Relaxed surfaces of MoWNi2P4 (Pmmn)

Miller indices refer to the conventional cell with roughly a = 3.3 Å, b = 11.2 Å, c = 5.8 Å. A slab's termination, or an adsorbate's site, needn't be the most stable one. Unless it was free, the lattice is the bulk crystal's, which may come from another functional.

A (021) slab (6 Mo, 12 Ni, 24 P and 6 W atoms), relaxed in r2SCAN:
48
Lattice="3.3336 0 0 0 16.0467 0 0 0 25.6008" pbc="T T F"
P 2.5 0.632 7.34
P 0.833 12.563 7.474
P 2.5 5.194 7.874
Mo 0.833 6.945 7.94
P 0.833 9.352 7.911
Ni 2.5 11.059 7.866
Ni 2.5 2.915 7.98
W 0.833 14.986 8.011
P 0.833 2.618 9.329
P 2.5 14.481 9.637
Ni 0.833 4.855 9.736
Mo 2.5 0.874 9.844
W 2.5 8.931 9.76
Ni 0.833 12.865 9.805
P 2.5 11.345 10.042
P 0.833 7.114 10.227
P 2.5 4.737 11.301
P 0.833 0.509 11.596
W 0.833 2.982 11.775
Ni 2.5 6.984 11.788
Mo 0.833 10.999 11.835
Ni 2.5 14.984 11.818
P 0.833 13.428 12.05
P 2.5 9.238 12.21
P 0.833 6.809 13.391
P 2.5 2.619 13.55
Ni 0.833 1.063 13.783
Mo 2.5 5.048 13.765
Ni 0.833 9.062 13.812
W 2.5 13.064 13.826
P 2.5 15.537 14.005
P 0.833 11.31 14.3
P 2.5 8.933 15.374
P 0.833 4.702 15.559
Ni 2.5 3.182 15.796
W 0.833 7.115 15.841
Mo 0.833 15.172 15.757
Ni 2.5 11.192 15.864
P 0.833 1.566 15.964
P 2.5 13.429 16.271
W 2.5 1.061 17.59
Ni 0.833 13.132 17.621
Ni 0.833 4.988 17.735
P 2.5 6.695 17.69
Mo 2.5 9.101 17.661
P 0.833 10.853 17.727
P 2.5 3.484 18.127
P 0.833 15.415 18.261

A (021) slab with C added as an adsorbate (1 C, 12 Mo, 24 Ni, 48 P and 12 W atoms), relaxed in r2SCAN with the first 48 atoms held:
97
Lattice="6.6672 0 0 0 16.0467 0 0 0 25.6008" pbc="T T F"
P 2.5 0.632 6.09
P 5.834 0.632 6.09
P 0.833 12.563 6.224
P 4.167 12.563 6.224
P 2.5 5.194 6.624
P 5.834 5.194 6.624
Ni 2.5 11.059 6.616
Ni 5.834 11.059 6.616
Ni 2.5 2.915 6.73
Ni 5.834 2.915 6.73
Mo 0.833 6.945 6.69
Mo 4.167 6.945 6.69
P 0.833 9.352 6.661
P 4.167 9.352 6.661
W 0.833 14.986 6.761
W 4.167 14.986 6.761
P 0.833 2.618 8.079
P 4.167 2.618 8.079
P 2.5 14.481 8.387
P 5.834 14.481 8.387
Ni 0.833 4.855 8.486
Ni 4.167 4.855 8.486
W 2.5 8.931 8.51
W 5.834 8.931 8.51
Mo 2.5 0.874 8.594
Mo 5.834 0.874 8.594
Ni 0.833 12.865 8.555
Ni 4.167 12.865 8.555
P 2.5 11.345 8.792
P 5.834 11.345 8.792
P 0.833 7.114 8.977
P 4.167 7.114 8.977
P 2.5 4.737 10.051
P 5.834 4.737 10.051
P 0.833 0.509 10.346
P 4.167 0.509 10.346
W 0.833 2.982 10.525
W 4.167 2.982 10.525
Ni 2.5 6.984 10.538
Ni 5.834 6.984 10.538
Mo 0.833 10.999 10.585
Mo 4.167 10.999 10.585
Ni 2.5 14.984 10.568
Ni 5.834 14.984 10.568
P 0.833 13.428 10.8
P 4.167 13.428 10.8
P 2.5 9.238 10.96
P 5.834 9.238 10.96
P 0.833 6.812 12.143
P 4.167 6.807 12.121
P 2.499 2.616 12.296
P 5.835 2.616 12.296
Ni 0.833 1.062 12.53
Ni 4.167 1.063 12.531
Mo 2.498 5.046 12.51
Mo 5.836 5.046 12.51
Ni 4.167 9.054 12.537
Ni 0.833 9.065 12.563
W 2.506 13.06 12.584
W 5.828 13.06 12.585
P 2.499 15.531 12.766
P 5.835 15.531 12.766
P 0.833 11.312 13.045
P 4.167 11.296 13.058
P 2.504 8.886 14.125
P 5.83 8.886 14.125
P 0.833 4.705 14.317
P 4.167 4.685 14.299
Ni 2.496 3.188 14.532
Ni 5.838 3.188 14.532
Mo 0.833 15.174 14.524
Mo 4.167 15.175 14.519
W 0.833 7.117 14.601
W 4.167 7.101 14.567
Ni 2.461 11.155 14.623
Ni 5.873 11.155 14.623
P 0.833 1.571 14.709
P 4.167 1.57 14.709
P 2.5 13.429 15.039
P 5.834 13.429 15.039
W 2.5 1.1 16.342
W 5.834 1.101 16.342
P 2.54 6.715 16.44
P 5.793 6.715 16.44
Mo 2.621 9.147 16.438
Mo 5.712 9.147 16.438
P 0.833 11.036 16.393
Ni 4.167 13.223 16.422
Ni 0.833 13.273 16.443
Ni 0.833 5.013 16.493
Ni 4.167 5.009 16.471
P 4.167 10.986 16.54
P 2.498 3.51 16.867
P 5.836 3.51 16.867
P 4.167 15.474 17.036
P 0.833 15.483 17.06
C 0.833 9.403 17.216

A (021) slab with O added as an adsorbate (12 Mo, 24 Ni, 1 O, 48 P and 12 W atoms), relaxed in r2SCAN with the first 48 atoms held:
97
Lattice="6.6672 0 0 0 16.0467 0 0 0 25.6008" pbc="T T F"
P 2.5 0.632 6.09
P 5.834 0.632 6.09
P 0.833 12.563 6.224
P 4.167 12.563 6.224
P 2.5 5.194 6.624
P 5.834 5.194 6.624
Ni 2.5 11.059 6.616
Ni 5.834 11.059 6.616
Ni 2.5 2.915 6.73
Ni 5.834 2.915 6.73
Mo 0.833 6.945 6.69
Mo 4.167 6.945 6.69
P 0.833 9.352 6.661
P 4.167 9.352 6.661
W 0.833 14.986 6.761
W 4.167 14.986 6.761
P 0.833 2.618 8.079
P 4.167 2.618 8.079
P 2.5 14.481 8.387
P 5.834 14.481 8.387
Ni 0.833 4.855 8.486
Ni 4.167 4.855 8.486
W 2.5 8.931 8.51
W 5.834 8.931 8.51
Mo 2.5 0.874 8.594
Mo 5.834 0.874 8.594
Ni 0.833 12.865 8.555
Ni 4.167 12.865 8.555
P 2.5 11.345 8.792
P 5.834 11.345 8.792
P 0.833 7.114 8.977
P 4.167 7.114 8.977
P 2.5 4.737 10.051
P 5.834 4.737 10.051
P 0.833 0.509 10.346
P 4.167 0.509 10.346
W 0.833 2.982 10.525
W 4.167 2.982 10.525
Ni 2.5 6.984 10.538
Ni 5.834 6.984 10.538
Mo 0.833 10.999 10.585
Mo 4.167 10.999 10.585
Ni 2.5 14.984 10.568
Ni 5.834 14.984 10.568
P 0.833 13.428 10.8
P 4.167 13.428 10.8
P 2.5 9.238 10.96
P 5.834 9.238 10.96
P 0.833 6.81 12.13
P 4.167 6.811 12.127
P 2.501 2.619 12.296
P 5.833 2.619 12.296
Ni 0.833 1.06 12.528
Ni 4.167 1.051 12.528
Mo 2.502 5.047 12.512
Mo 5.832 5.047 12.512
Ni 4.167 9.057 12.542
Ni 0.833 9.065 12.565
W 2.499 13.065 12.579
W 5.835 13.065 12.579
P 2.497 15.527 12.768
P 5.838 15.527 12.768
P 4.167 11.302 13.034
P 0.833 11.304 13.071
P 2.494 8.897 14.129
P 5.84 8.897 14.129
P 0.833 4.702 14.31
P 4.167 4.692 14.301
Ni 2.498 3.184 14.533
Ni 5.836 3.184 14.533
Mo 0.833 15.187 14.519
Mo 4.167 15.165 14.518
W 0.833 7.109 14.58
W 4.167 7.12 14.574
Ni 2.551 11.143 14.607
Ni 5.783 11.143 14.607
P 0.833 1.574 14.708
P 4.167 1.564 14.7
P 2.498 13.414 15.037
P 5.836 13.414 15.037
P 0.833 11.16 16.201
W 2.507 1.1 16.339
W 5.827 1.1 16.339
P 2.514 6.698 16.406
P 5.82 6.698 16.406
Ni 4.167 13.122 16.392
Ni 0.833 13.335 16.447
Ni 0.833 5.014 16.486
Ni 4.167 4.992 16.463
Mo 2.302 9.129 16.497
Mo 6.032 9.129 16.497
P 4.167 10.807 16.485
P 2.499 3.502 16.87
P 5.835 3.502 16.87
P 4.167 15.451 17.018
P 0.833 15.513 17.051
O 0.833 8.899 17.723

A (021) slab with O added as an adsorbate (12 Mo, 24 Ni, 1 O, 48 P and 12 W atoms), relaxed in r2SCAN with the first 48 atoms held:
97
Lattice="6.6672 0 0 0 16.0467 0 0 0 25.6008" pbc="T T F"
P 2.5 0.632 6.09
P 5.834 0.632 6.09
P 0.833 12.563 6.224
P 4.167 12.563 6.224
P 2.5 5.194 6.624
P 5.834 5.194 6.624
Ni 2.5 11.059 6.616
Ni 5.834 11.059 6.616
Ni 2.5 2.915 6.73
Ni 5.834 2.915 6.73
Mo 0.833 6.945 6.69
Mo 4.167 6.945 6.69
P 0.833 9.352 6.661
P 4.167 9.352 6.661
W 0.833 14.986 6.761
W 4.167 14.986 6.761
P 0.833 2.618 8.079
P 4.167 2.618 8.079
P 2.5 14.481 8.387
P 5.834 14.481 8.387
Ni 0.833 4.855 8.486
Ni 4.167 4.855 8.486
W 2.5 8.931 8.51
W 5.834 8.931 8.51
Mo 2.5 0.874 8.594
Mo 5.834 0.874 8.594
Ni 0.833 12.865 8.555
Ni 4.167 12.865 8.555
P 2.5 11.345 8.792
P 5.834 11.345 8.792
P 0.833 7.114 8.977
P 4.167 7.114 8.977
P 2.5 4.737 10.051
P 5.834 4.737 10.051
P 0.833 0.509 10.346
P 4.167 0.509 10.346
W 0.833 2.982 10.525
W 4.167 2.982 10.525
Ni 2.5 6.984 10.538
Ni 5.834 6.984 10.538
Mo 0.833 10.999 10.585
Mo 4.167 10.999 10.585
Ni 2.5 14.984 10.568
Ni 5.834 14.984 10.568
P 0.833 13.428 10.8
P 4.167 13.428 10.8
P 2.5 9.238 10.96
P 5.834 9.238 10.96
P 0.835 6.811 12.144
P 4.165 6.811 12.144
P 2.5 2.617 12.307
P 5.834 2.618 12.302
Ni 0.834 1.071 12.541
Ni 4.166 1.071 12.541
Mo 2.5 5.044 12.509
Mo 5.834 5.047 12.509
Ni 0.836 9.066 12.559
Ni 4.165 9.066 12.559
W 2.5 13.07 12.573
W 5.834 13.07 12.572
P 5.834 15.543 12.748
P 2.5 15.545 12.754
P 0.834 11.313 13.046
P 4.166 11.313 13.045
P 2.5 8.942 14.126
P 5.834 8.937 14.118
P 0.829 4.719 14.292
P 4.172 4.719 14.292
Mo 0.828 15.164 14.496
Mo 4.173 15.164 14.496
Ni 2.5 3.186 14.61
Ni 5.834 3.181 14.555
W 0.84 7.129 14.594
W 4.16 7.129 14.594
Ni 2.5 11.2 14.61
Ni 5.834 11.197 14.603
P 0.837 1.556 14.737
P 4.164 1.556 14.737
P 2.5 13.432 15.014
P 5.834 13.422 15.019
W 2.5 1.012 16.397
W 5.834 1.053 16.355
P 5.834 6.75 16.442
Mo 2.5 9.12 16.414
Mo 5.834 9.129 16.403
Ni 0.835 13.128 16.359
Ni 4.165 13.128 16.359
Ni 0.731 5.043 16.502
Ni 4.269 5.043 16.502
P 2.5 6.706 16.466
P 0.836 10.865 16.477
P 4.165 10.865 16.476
P 2.5 3.828 16.806
P 5.834 3.453 16.88
P 0.834 15.374 16.992
P 4.167 15.374 16.992
O 2.5 2.5 17.71

A (021) slab with O added as an adsorbate (12 Mo, 24 Ni, 1 O, 48 P and 12 W atoms), relaxed in r2SCAN with the first 48 atoms held:
97
Lattice="6.6672 0 0 0 16.0467 0 0 0 25.6008" pbc="T T F"
P 2.5 0.632 6.09
P 5.834 0.632 6.09
P 0.833 12.563 6.224
P 4.167 12.563 6.224
P 2.5 5.194 6.624
P 5.834 5.194 6.624
Ni 2.5 11.059 6.616
Ni 5.834 11.059 6.616
Ni 2.5 2.915 6.73
Ni 5.834 2.915 6.73
Mo 0.833 6.945 6.69
Mo 4.167 6.945 6.69
P 0.833 9.352 6.661
P 4.167 9.352 6.661
W 0.833 14.986 6.761
W 4.167 14.986 6.761
P 0.833 2.618 8.079
P 4.167 2.618 8.079
P 2.5 14.481 8.387
P 5.834 14.481 8.387
Ni 0.833 4.855 8.486
Ni 4.167 4.855 8.486
W 2.5 8.931 8.51
W 5.834 8.931 8.51
Mo 2.5 0.874 8.594
Mo 5.834 0.874 8.594
Ni 0.833 12.865 8.555
Ni 4.167 12.865 8.555
P 2.5 11.345 8.792
P 5.834 11.345 8.792
P 0.833 7.114 8.977
P 4.167 7.114 8.977
P 2.5 4.737 10.051
P 5.834 4.737 10.051
P 0.833 0.509 10.346
P 4.167 0.509 10.346
W 0.833 2.982 10.525
W 4.167 2.982 10.525
Ni 2.5 6.984 10.538
Ni 5.834 6.984 10.538
Mo 0.833 10.999 10.585
Mo 4.167 10.999 10.585
Ni 2.5 14.984 10.568
Ni 5.834 14.984 10.568
P 0.833 13.428 10.8
P 4.167 13.428 10.8
P 2.5 9.238 10.96
P 5.834 9.238 10.96
P 0.834 6.807 12.134
P 4.167 6.806 12.134
P 2.5 2.621 12.296
P 5.834 2.623 12.3
Ni 0.833 1.059 12.53
Ni 4.167 1.06 12.531
Mo 2.5 5.05 12.517
Mo 5.834 5.054 12.519
Ni 0.845 9.058 12.54
Ni 4.155 9.057 12.539
W 2.5 13.061 12.582
W 5.834 13.062 12.578
P 2.5 15.533 12.763
P 5.834 15.53 12.763
P 0.846 11.303 13.053
P 4.155 11.303 13.054
P 2.5 8.928 14.1
P 5.833 8.928 14.104
P 0.836 4.715 14.321
P 4.164 4.716 14.32
Ni 2.501 3.188 14.53
Ni 5.833 3.192 14.538
Mo 0.835 15.176 14.516
Mo 4.165 15.177 14.516
W 0.844 7.139 14.582
W 4.156 7.139 14.582
Ni 5.835 11.186 14.563
P 0.832 1.573 14.706
P 4.168 1.571 14.709
Ni 2.5 11.133 14.702
P 2.5 13.425 15.021
P 5.833 13.42 15.037
W 2.498 1.093 16.337
W 5.836 1.092 16.34
P 2.5 6.704 16.405
P 5.832 6.729 16.436
Mo 5.831 9.162 16.379
P 0.755 10.938 16.403
P 4.245 10.943 16.406
Ni 0.841 13.196 16.405
Ni 4.158 13.201 16.406
Ni 0.806 5.018 16.497
Ni 4.194 5.014 16.496
Mo 2.502 9.137 16.747
P 2.498 3.518 16.853
P 5.835 3.498 16.872
P 0.838 15.456 17.026
P 4.163 15.461 17.026
O 2.492 9.172 18.435

A (021) slab (12 Mo, 24 Ni, 48 P and 12 W atoms), relaxed in r2SCAN with the first 48 atoms held:
96
Lattice="6.6672 0 0 0 16.0467 0 0 0 25.6008" pbc="T T F"
P 2.5 0.632 6.09
P 5.834 0.632 6.09
P 0.833 12.563 6.224
P 4.167 12.563 6.224
P 2.5 5.194 6.624
P 5.834 5.194 6.624
Ni 2.5 11.059 6.616
Ni 5.834 11.059 6.616
Ni 2.5 2.915 6.73
Ni 5.834 2.915 6.73
Mo 0.833 6.945 6.69
Mo 4.167 6.945 6.69
P 0.833 9.352 6.661
P 4.167 9.352 6.661
W 0.833 14.986 6.761
W 4.167 14.986 6.761
P 0.833 2.618 8.079
P 4.167 2.618 8.079
P 2.5 14.481 8.387
P 5.834 14.481 8.387
Ni 0.833 4.855 8.486
Ni 4.167 4.855 8.486
W 2.5 8.931 8.51
W 5.834 8.931 8.51
Mo 2.5 0.874 8.594
Mo 5.834 0.874 8.594
Ni 0.833 12.865 8.555
Ni 4.167 12.865 8.555
P 2.5 11.345 8.792
P 5.834 11.345 8.792
P 0.833 7.114 8.977
P 4.167 7.114 8.977
P 2.5 4.737 10.051
P 5.834 4.737 10.051
P 0.833 0.509 10.346
P 4.167 0.509 10.346
W 0.833 2.982 10.525
W 4.167 2.982 10.525
Ni 2.5 6.984 10.538
Ni 5.834 6.984 10.538
Mo 0.833 10.999 10.585
Mo 4.167 10.999 10.585
Ni 2.5 14.984 10.568
Ni 5.834 14.984 10.568
P 0.833 13.428 10.8
P 4.167 13.428 10.8
P 2.5 9.238 10.96
P 5.834 9.238 10.96
P 0.833 6.813 12.14
P 4.167 6.813 12.14
P 2.5 2.622 12.3
P 5.834 2.622 12.3
Ni 0.833 1.068 12.533
Ni 4.167 1.068 12.533
Mo 2.501 5.051 12.515
Mo 5.833 5.051 12.515
Ni 0.833 9.066 12.562
Ni 4.167 9.065 12.561
W 2.5 13.069 12.576
W 5.834 13.069 12.576
P 2.5 15.542 12.754
P 5.834 15.542 12.754
P 0.833 11.314 13.049
P 4.167 11.314 13.051
P 2.5 8.938 14.122
P 5.834 8.938 14.122
P 0.833 4.707 14.307
P 4.167 4.708 14.307
Ni 2.5 3.188 14.545
Ni 5.834 3.188 14.545
Mo 0.833 15.178 14.506
Mo 4.167 15.179 14.506
W 0.833 7.122 14.591
W 4.167 7.122 14.589
Ni 2.498 11.196 14.615
Ni 5.836 11.196 14.615
P 0.833 1.571 14.715
P 4.167 1.571 14.714
P 2.501 13.434 15.024
P 5.833 13.434 15.024
W 2.5 1.067 16.341
W 5.834 1.067 16.341
P 2.502 6.698 16.442
P 5.832 6.698 16.442
Mo 2.514 9.104 16.407
Mo 5.82 9.104 16.407
Ni 0.833 13.134 16.367
Ni 4.167 13.142 16.371
Ni 0.833 4.994 16.484
Ni 4.167 4.996 16.483
P 0.833 10.849 16.463
P 4.167 10.865 16.48
P 2.5 3.492 16.875
P 5.834 3.492 16.875
P 0.833 15.422 17.008
P 4.167 15.423 17.011

A (141) slab with C added as an adsorbate (1 C, 10 Mo, 20 Ni, 40 P and 10 W atoms), relaxed in r2SCAN with the first 44 atoms held:
81
Lattice="6.6667 0 0 0.0011 16.0474 0 0 0 23.6516" pbc="T T F"
P 2.494 11.511 6.136
P 5.842 11.537 6.129
P 0.841 15.666 6.217
P 4.167 15.702 6.248
P 5.83 7.109 6.476
Ni 2.496 1.15 6.604
Ni 5.845 1.143 6.6
P 4.187 2.841 6.666
P 0.821 2.875 6.659
Mo 4.381 5.238 6.741
P 2.489 6.904 6.722
W 0.623 5.258 6.768
Ni 2.509 9.201 6.8
Ni 5.821 9.306 6.757
W 0.842 13.225 6.774
Mo 4.159 13.249 6.753
P 0.83 9.538 8.128
P 4.165 9.591 8.168
P 5.828 13.749 8.386
P 2.507 13.755 8.397
W 5.823 3.261 8.549
Ni 4.092 7.339 8.526
Ni 0.831 15.365 8.534
Ni 4.174 15.361 8.539
Mo 2.514 3.252 8.563
Ni 0.898 7.332 8.56
Mo 2.459 11.309 8.614
W 5.873 11.306 8.62
P 2.499 0.834 8.763
P 5.837 0.849 8.785
P 0.833 5.054 9.044
P 4.168 5.072 9.022
P 5.83 7.422 10.093
P 2.5 7.469 10.153
P 4.167 11.63 10.36
P 0.833 11.66 10.41
Mo 0.858 1.193 10.562
W 4.146 1.201 10.557
Ni 2.513 5.207 10.574
Ni 5.822 5.18 10.577
Mo 0.811 9.194 10.589
W 4.189 9.186 10.595
Ni 2.51 13.212 10.574
Ni 5.826 13.223 10.577
P 0.834 14.776 10.751
P 4.169 14.805 10.799
P 5.835 2.919 11.007
P 2.504 2.962 11.048
P 4.165 5.344 12.146
P 0.828 5.365 12.13
P 5.837 9.545 12.397
P 2.499 9.552 12.355
W 2.465 15.116 12.543
Mo 5.872 15.116 12.549
Ni 0.776 3.086 12.605
Ni 4.232 3.079 12.629
W 2.514 7.139 12.596
Mo 5.82 7.132 12.595
Ni 0.835 11.066 12.604
Ni 4.171 11.069 12.6
P 2.509 12.675 12.765
P 5.831 12.674 12.753
P 0.837 0.837 13.031
P 4.167 0.787 12.991
Ni 2.512 1.05 14.413
Ni 5.823 1.008 14.421
P 5.825 3.234 14.403
W 0.969 5.106 14.437
Mo 4.178 13.147 14.403
W 0.828 13.17 14.385
Mo 4.029 5.111 14.454
P 0.884 7.519 14.483
P 4.135 7.541 14.487
Ni 2.501 9.222 14.528
P 2.494 3.271 14.61
Ni 5.849 9.199 14.555
P 0.836 10.736 14.922
P 4.178 10.701 14.895
P 2.495 14.854 15.035
P 5.845 14.855 15.06
C 5.843 4.876 15.22

A (141) slab with O added as an adsorbate (10 Mo, 20 Ni, 1 O, 40 P and 10 W atoms), relaxed in r2SCAN with the first 44 atoms held:
81
Lattice="6.6667 0 0 0.0011 16.0474 0 0 0 23.6516" pbc="T T F"
P 2.494 11.511 6.136
P 5.842 11.537 6.129
P 0.841 15.666 6.217
P 4.167 15.702 6.248
P 5.83 7.109 6.476
Ni 2.496 1.15 6.604
Ni 5.845 1.143 6.6
P 4.187 2.841 6.666
P 0.821 2.875 6.659
Mo 4.381 5.238 6.741
P 2.489 6.904 6.722
W 0.623 5.258 6.768
Ni 2.509 9.201 6.8
Ni 5.821 9.306 6.757
W 0.842 13.225 6.774
Mo 4.159 13.249 6.753
P 0.83 9.538 8.128
P 4.165 9.591 8.168
P 5.828 13.749 8.386
P 2.507 13.755 8.397
W 5.823 3.261 8.549
Ni 4.092 7.339 8.526
Ni 0.831 15.365 8.534
Ni 4.174 15.361 8.539
Mo 2.514 3.252 8.563
Ni 0.898 7.332 8.56
Mo 2.459 11.309 8.614
W 5.873 11.306 8.62
P 2.499 0.834 8.763
P 5.837 0.849 8.785
P 0.833 5.054 9.044
P 4.168 5.072 9.022
P 5.83 7.422 10.093
P 2.5 7.469 10.153
P 4.167 11.63 10.36
P 0.833 11.66 10.41
Mo 0.858 1.193 10.562
W 4.146 1.201 10.557
Ni 2.513 5.207 10.574
Ni 5.822 5.18 10.577
Mo 0.811 9.194 10.589
W 4.189 9.186 10.595
Ni 2.51 13.212 10.574
Ni 5.826 13.223 10.577
P 0.836 14.773 10.747
P 4.169 14.806 10.795
P 5.844 2.925 11.022
P 2.493 2.961 11.047
P 0.83 5.327 12.121
P 4.172 5.314 12.135
P 2.495 9.527 12.366
P 5.839 9.542 12.394
W 2.464 15.114 12.539
Mo 5.875 15.114 12.541
Ni 4.182 3.052 12.584
W 2.499 7.106 12.601
Mo 5.836 7.113 12.575
Ni 0.837 11.066 12.606
Ni 4.164 11.07 12.602
Ni 0.828 3.105 12.697
P 2.506 12.675 12.765
P 5.83 12.673 12.753
P 0.835 0.838 13.005
P 4.167 0.793 12.989
Ni 2.499 1.081 14.389
Ni 5.836 1.088 14.383
P 2.581 3.323 14.425
P 5.755 3.337 14.429
Mo 4.149 5.104 14.406
P 0.836 7.519 14.418
W 0.826 13.183 14.378
Mo 4.176 13.159 14.398
P 4.16 7.531 14.476
Ni 2.507 9.218 14.545
Ni 5.825 9.207 14.552
W 0.85 5.098 14.75
P 0.832 10.739 14.916
P 4.168 10.712 14.891
P 2.488 14.876 15.028
P 5.847 14.885 15.033
O 0.819 5.063 16.458

A (141) slab with O added as an adsorbate (10 Mo, 20 Ni, 1 O, 40 P and 10 W atoms), relaxed in r2SCAN with the first 44 atoms held:
81
Lattice="6.6667 0 0 0.0011 16.0474 0 0 0 23.6516" pbc="T T F"
P 2.494 11.511 6.136
P 5.842 11.537 6.129
P 0.841 15.666 6.217
P 4.167 15.702 6.248
P 5.83 7.109 6.476
Ni 2.496 1.15 6.604
Ni 5.845 1.143 6.6
P 4.187 2.841 6.666
P 0.821 2.875 6.659
Mo 4.381 5.238 6.741
P 2.489 6.904 6.722
W 0.623 5.258 6.768
Ni 2.509 9.201 6.8
Ni 5.821 9.306 6.757
W 0.842 13.225 6.774
Mo 4.159 13.249 6.753
P 0.83 9.538 8.128
P 4.165 9.591 8.168
P 5.828 13.749 8.386
P 2.507 13.755 8.397
W 5.823 3.261 8.549
Ni 4.092 7.339 8.526
Ni 0.831 15.365 8.534
Ni 4.174 15.361 8.539
Mo 2.514 3.252 8.563
Ni 0.898 7.332 8.56
Mo 2.459 11.309 8.614
W 5.873 11.306 8.62
P 2.499 0.834 8.763
P 5.837 0.849 8.785
P 0.833 5.054 9.044
P 4.168 5.072 9.022
P 5.83 7.422 10.093
P 2.5 7.469 10.153
P 4.167 11.63 10.36
P 0.833 11.66 10.41
Mo 0.858 1.193 10.562
W 4.146 1.201 10.557
Ni 2.513 5.207 10.574
Ni 5.822 5.18 10.577
Mo 0.811 9.194 10.589
W 4.189 9.186 10.595
Ni 2.51 13.212 10.574
Ni 5.826 13.223 10.577
P 0.84 14.779 10.751
P 4.166 14.809 10.801
P 5.841 2.925 11.003
P 2.503 2.959 11.059
P 4.165 5.338 12.148
P 0.838 5.354 12.134
P 2.497 9.534 12.36
P 5.835 9.562 12.377
W 2.464 15.107 12.545
Mo 5.876 15.128 12.541
Ni 0.794 3.099 12.606
Ni 4.227 3.095 12.601
W 2.507 7.128 12.608
Mo 5.815 7.127 12.576
Ni 0.838 11.068 12.608
Ni 4.161 11.072 12.605
P 5.827 12.682 12.749
P 2.505 12.672 12.763
P 0.84 0.85 13.026
P 4.168 0.803 12.993
P 2.547 3.117 14.198
Ni 2.511 0.947 14.435
Ni 5.834 1.167 14.369
P 0.801 7.536 14.438
W 0.823 13.176 14.38
Mo 4.179 13.154 14.399
P 5.855 3.475 14.525
W 1.054 5.136 14.516
Mo 3.992 5.119 14.5
P 4.168 7.551 14.456
Ni 2.491 9.223 14.537
Ni 5.819 9.238 14.521
P 0.826 10.749 14.927
P 4.153 10.725 14.904
P 5.844 14.893 15.022
P 2.493 14.823 15.058
O 2.443 5.34 15.762

A (141) slab (10 Mo, 20 Ni, 40 P and 10 W atoms), relaxed in r2SCAN with the first 44 atoms held:
80
Lattice="6.6667 0 0 0.0011 16.0474 0 0 0 23.6516" pbc="T T F"
P 2.494 11.511 6.136
P 5.842 11.537 6.129
P 0.841 15.666 6.217
P 4.167 15.702 6.248
P 5.83 7.109 6.476
Ni 2.496 1.15 6.604
Ni 5.845 1.143 6.6
P 4.187 2.841 6.666
P 0.821 2.875 6.659
Mo 4.381 5.238 6.741
P 2.489 6.904 6.722
W 0.623 5.258 6.768
Ni 2.509 9.201 6.8
Ni 5.821 9.306 6.757
W 0.842 13.225 6.774
Mo 4.159 13.249 6.753
P 0.83 9.538 8.128
P 4.165 9.591 8.168
P 5.828 13.749 8.386
P 2.507 13.755 8.397
W 5.823 3.261 8.549
Ni 4.092 7.339 8.526
Ni 0.831 15.365 8.534
Ni 4.174 15.361 8.539
Mo 2.514 3.252 8.563
Ni 0.898 7.332 8.56
Mo 2.459 11.309 8.614
W 5.873 11.306 8.62
P 2.499 0.834 8.763
P 5.837 0.849 8.785
P 0.833 5.054 9.044
P 4.168 5.072 9.022
P 5.83 7.422 10.093
P 2.5 7.469 10.153
P 4.167 11.63 10.36
P 0.833 11.66 10.41
Mo 0.858 1.193 10.562
W 4.146 1.201 10.557
Ni 2.513 5.207 10.574
Ni 5.822 5.18 10.577
Mo 0.811 9.194 10.589
W 4.189 9.186 10.595
Ni 2.51 13.212 10.574
Ni 5.826 13.223 10.577
P 0.837 14.774 10.739
P 4.169 14.806 10.793
P 5.836 2.916 10.999
P 2.505 2.964 11.058
P 0.834 5.332 12.105
P 4.167 5.318 12.129
P 2.498 9.536 12.364
P 5.836 9.553 12.387
W 2.462 15.128 12.529
Mo 5.879 15.126 12.536
Ni 4.241 3.05 12.625
Ni 0.775 3.057 12.593
W 2.511 7.125 12.604
Mo 5.82 7.135 12.589
Ni 0.839 11.07 12.617
Ni 4.161 11.074 12.612
P 2.507 12.687 12.767
P 5.83 12.68 12.755
P 0.838 0.849 13.024
P 4.171 0.793 12.983
Ni 5.826 1.186 14.349
Ni 2.515 1.077 14.391
P 5.847 3.483 14.434
W 1.045 5.127 14.381
Mo 3.957 5.147 14.411
W 0.826 13.206 14.38
Mo 4.178 13.184 14.4
P 0.847 7.51 14.495
P 4.147 7.544 14.49
Ni 2.489 9.244 14.549
Ni 5.837 9.236 14.548
P 2.505 3.274 14.658
P 4.167 10.732 14.906
P 0.827 10.768 14.935
P 2.494 14.895 15.022
P 5.843 14.921 15.015
